Relaxed surfaces of YCsAu4 (P6/mmm)

Miller indices refer to the conventional cell with roughly a = 4.7 Å, c = 8.3 Å. A slab's termination, or an adsorbate's site, needn't be the most stable one. Unless it was free, the lattice is the bulk crystal's, which may come from another functional.

A (0001) slab with Cs beyond the crystal's formula (4 Au, 2 Cs and 1 Y atoms), relaxed in r2SCAN:
7
Lattice="4.7301 0 0 -2.365 4.0964 0 0 0 25.1077" pbc="T T F"
Cs 0 0 8.469
Au 2.365 1.365 11.013
Au 0 2.731 11.013
Y 0 0 12.554
Au 2.365 1.365 14.094
Au 0 2.731 14.094
Cs 0 0 16.639

A (0001) slab (16 Au, 4 Cs and 4 Y atoms), relaxed in r2SCAN:
24
Lattice="4.7301 0 0 0 8.1927 0 0 0 33.8354" pbc="T T F"
Cs 0 0 8.524
Au 2.365 1.364 11.024
Au 0 2.732 11.02
Au 0 5.461 11.02
Au 2.365 6.829 11.024
Y 2.365 4.096 12.512
Y 0 0 12.595
Au 2.365 1.368 14.103
Au 0 2.733 14.097
Au 0 5.459 14.097
Au 2.365 6.825 14.103
Cs 0 0 16.918
Cs 2.365 4.096 16.918
Au 2.365 1.368 19.733
Au 0 2.733 19.738
Au 0 5.459 19.738
Au 2.365 6.825 19.733
Y 0 0 21.24
Y 2.365 4.096 21.324
Au 2.365 1.364 22.812
Au 0 2.732 22.815
Au 0 5.461 22.815
Au 2.365 6.829 22.812
Cs 0 0 25.311
